Relaxed surfaces of BiSe (P-3m1)

Miller indices refer to the conventional cell with roughly a = 4.2 Å, c = 24.1 Å. A slab's termination, or an adsorbate's site, needn't be the most stable one. Unless it was free, the lattice is the bulk crystal's, which may come from another functional.

A (0001) slab (6 Bi and 6 Se atoms), relaxed in RPBE:
12
Lattice="4.2126 0 0 -2.1063 3.6482 0 0 0 35.3444" pbc="T T F"
Se 0 2.432 4.468
Bi 0 0 6.033
Se 2.106 1.216 8.015
Bi 0 2.432 9.98
Se 0 0 11.551
Bi 2.106 1.216 16.763
Bi 0 2.432 18.581
Se 0 0 23.793
Bi 2.106 1.216 25.365
Se 0 2.432 27.329
Bi 0 0 29.312
Se 2.106 1.216 30.876

A (0001) slab with C added as an adsorbate (18 Bi, 1 C and 18 Se atoms), relaxed in RPBE with the first 30 atoms held:
37
Lattice="0 7.2964 0 -6.3189 3.6482 0 0 0 35.3444" pbc="T T F"
Se -4.213 2.432 3.218
Se 0 2.432 3.218
Se -2.106 6.08 3.218
Bi 0 0 4.783
Bi -2.106 3.648 4.783
Bi -4.213 7.296 4.783
Se -2.106 1.216 6.765
Se -4.213 4.864 6.765
Se 0 4.864 6.765
Bi -4.213 2.432 8.73
Bi 0 2.432 8.73
Bi -2.106 6.08 8.73
Se 0 0 10.301
Se -2.106 3.648 10.301
Se -4.213 7.296 10.301
Bi -2.106 1.216 15.513
Bi -4.213 4.864 15.513
Bi 0 4.864 15.513
Bi -4.213 2.432 17.331
Bi 0 2.432 17.331
Bi -2.106 6.08 17.331
Se 0 0 22.543
Se -2.106 3.648 22.543
Se -4.213 7.296 22.543
Bi -2.106 1.216 24.115
Bi -4.213 4.864 24.115
Bi 0 4.864 24.115
Se -4.213 2.432 26.079
Se 0 2.432 26.079
Se -2.106 6.08 26.079
Bi -6.183 3.8 27.84
Bi -2.238 3.72 28.118
Bi -3.854 7.556 28.531
C -4.291 3.901 29.222
Se -1.66 1.405 29.737
Se -5.084 9.626 30.162
Se -3.523 5.324 30.344

A (0001) slab with N added as an adsorbate (18 Bi, 1 N and 18 Se atoms), relaxed in RPBE with the first 30 atoms held:
37
Lattice="0 7.2964 0 -6.3189 3.6482 0 0 0 35.3444" pbc="T T F"
Se -4.213 2.432 3.218
Se 0 2.432 3.218
Se -2.106 6.08 3.218
Bi 0 0 4.783
Bi -2.106 3.648 4.783
Bi -4.213 7.296 4.783
Se -2.106 1.216 6.765
Se -4.213 4.864 6.765
Se 0 4.864 6.765
Bi -4.213 2.432 8.73
Bi 0 2.432 8.73
Bi -2.106 6.08 8.73
Se 0 0 10.301
Se -2.106 3.648 10.301
Se -4.213 7.296 10.301
Bi -2.106 1.216 15.513
Bi -4.213 4.864 15.513
Bi 0 4.864 15.513
Bi -4.213 2.432 17.331
Bi 0 2.432 17.331
Bi -2.106 6.08 17.331
Se 0 0 22.543
Se -2.106 3.648 22.543
Se -4.213 7.296 22.543
Bi -2.106 1.216 24.115
Bi -4.213 4.864 24.115
Bi 0 4.864 24.115
Se -4.213 2.432 26.079
Se 0 2.432 26.079
Se -2.106 6.08 26.079
Bi -2.002 3.688 27.973
Bi -4.126 7.366 27.973
Bi -0.007 7.292 28.429
Se -2.211 1.284 29.656
Se -6.312 8.388 29.656
Se -3.68 5.172 30.017
N -5.206 4.291 30.223

A (0001) slab (18 Bi and 18 Se atoms), relaxed in RPBE with the first 30 atoms held:
36
Lattice="0 7.2964 0 -6.3189 3.6482 0 0 0 35.3444" pbc="T T F"
Se -4.213 2.432 3.218
Se 0 2.432 3.218
Se -2.106 6.08 3.218
Bi 0 0 4.783
Bi -2.106 3.648 4.783
Bi -4.213 7.296 4.783
Se -2.106 1.216 6.765
Se -4.213 4.864 6.765
Se 0 4.864 6.765
Bi -4.213 2.432 8.73
Bi 0 2.432 8.73
Bi -2.106 6.08 8.73
Se 0 0 10.301
Se -2.106 3.648 10.301
Se -4.213 7.296 10.301
Bi -2.106 1.216 15.513
Bi -4.213 4.864 15.513
Bi 0 4.864 15.513
Bi -4.213 2.432 17.331
Bi 0 2.432 17.331
Bi -2.106 6.08 17.331
Se 0 0 22.543
Se -2.106 3.648 22.543
Se -4.213 7.296 22.543
Bi -2.106 1.216 24.115
Bi -4.213 4.864 24.115
Bi 0 4.864 24.115
Se -4.213 2.432 26.079
Se 0 2.432 26.079
Se -2.106 6.08 26.079
Bi -6.316 3.65 28.063
Bi -2.103 3.651 28.061
Bi -4.209 7.298 28.061
Se -2.104 1.218 29.625
Se -4.212 4.865 29.626
Se -6.317 8.514 29.625

A (0001) slab with H added as an adsorbate (18 Bi, 1 H and 18 Se atoms), relaxed in RPBE with the first 30 atoms held:
37
Lattice="0 7.2964 0 -6.3189 3.6482 0 0 0 35.3444" pbc="T T F"
Se -4.213 2.432 3.218
Se 0 2.432 3.218
Se -2.106 6.08 3.218
Bi 0 0 4.783
Bi -2.106 3.648 4.783
Bi -4.213 7.296 4.783
Se -2.106 1.216 6.765
Se -4.213 4.864 6.765
Se 0 4.864 6.765
Bi -4.213 2.432 8.73
Bi 0 2.432 8.73
Bi -2.106 6.08 8.73
Se 0 0 10.301
Se -2.106 3.648 10.301
Se -4.213 7.296 10.301
Bi -2.106 1.216 15.513
Bi -4.213 4.864 15.513
Bi 0 4.864 15.513
Bi -4.213 2.432 17.331
Bi 0 2.432 17.331
Bi -2.106 6.08 17.331
Se 0 0 22.543
Se -2.106 3.648 22.543
Se -4.213 7.296 22.543
Bi -2.106 1.216 24.115
Bi -4.213 4.864 24.115
Bi 0 4.864 24.115
Se -4.213 2.432 26.079
Se 0 2.432 26.079
Se -2.106 6.08 26.079
Bi -2.061 3.622 27.981
Bi -4.25 7.345 28.06
Bi -0.061 7.305 28.06
Se -2.157 1.247 29.589
Se -0.052 4.893 29.589
Se -4.604 5.09 29.998
H -5.734 5.742 30.734

A (0001) slab with H added as an adsorbate (18 Bi, 1 H and 18 Se atoms), relaxed in RPBE with the first 30 atoms held:
37
Lattice="0 7.2964 0 -6.3189 3.6482 0 0 0 35.3444" pbc="T T F"
Se -4.213 2.432 3.218
Se 0 2.432 3.218
Se -2.106 6.08 3.218
Bi 0 0 4.783
Bi -2.106 3.648 4.783
Bi -4.213 7.296 4.783
Se -2.106 1.216 6.765
Se -4.213 4.864 6.765
Se 0 4.864 6.765
Bi -4.213 2.432 8.73
Bi 0 2.432 8.73
Bi -2.106 6.08 8.73
Se 0 0 10.301
Se -2.106 3.648 10.301
Se -4.213 7.296 10.301
Bi -2.106 1.216 15.513
Bi -4.213 4.864 15.513
Bi 0 4.864 15.513
Bi -4.213 2.432 17.331
Bi 0 2.432 17.331
Bi -2.106 6.08 17.331
Se 0 0 22.543
Se -2.106 3.648 22.543
Se -4.213 7.296 22.543
Bi -2.106 1.216 24.115
Bi -4.213 4.864 24.115
Bi 0 4.864 24.115
Se -4.213 2.432 26.079
Se 0 2.432 26.079
Se -2.106 6.08 26.079
Bi -1.998 3.628 27.998
Bi -4.176 7.4 27.998
Bi -0.011 7.29 28.106
Se -2.105 1.226 29.597
Se -6.31 8.509 29.597
Se -4.382 4.766 29.947
H -5.07 4.369 31.228

A (0001) slab with O added as an adsorbate (18 Bi, 1 O and 18 Se atoms), relaxed in RPBE with the first 30 atoms held:
37
Lattice="0 7.2964 0 -6.3189 3.6482 0 0 0 35.3444" pbc="T T F"
Se -4.213 2.432 3.218
Se 0 2.432 3.218
Se -2.106 6.08 3.218
Bi 0 0 4.783
Bi -2.106 3.648 4.783
Bi -4.213 7.296 4.783
Se -2.106 1.216 6.765
Se -4.213 4.864 6.765
Se 0 4.864 6.765
Bi -4.213 2.432 8.73
Bi 0 2.432 8.73
Bi -2.106 6.08 8.73
Se 0 0 10.301
Se -2.106 3.648 10.301
Se -4.213 7.296 10.301
Bi -2.106 1.216 15.513
Bi -4.213 4.864 15.513
Bi 0 4.864 15.513
Bi -4.213 2.432 17.331
Bi 0 2.432 17.331
Bi -2.106 6.08 17.331
Se 0 0 22.543
Se -2.106 3.648 22.543
Se -4.213 7.296 22.543
Bi -2.106 1.216 24.115
Bi -4.213 4.864 24.115
Bi 0 4.864 24.115
Se -4.213 2.432 26.079
Se 0 2.432 26.079
Se -2.106 6.08 26.079
Bi -2.137 3.607 28.011
Bi -4.182 7.255 28.011
Bi 0 0.1 28.204
Se -2.16 1.287 29.629
Se -4.159 4.935 29.629
Se 0 4.262 29.923
O 0 6.052 29.981
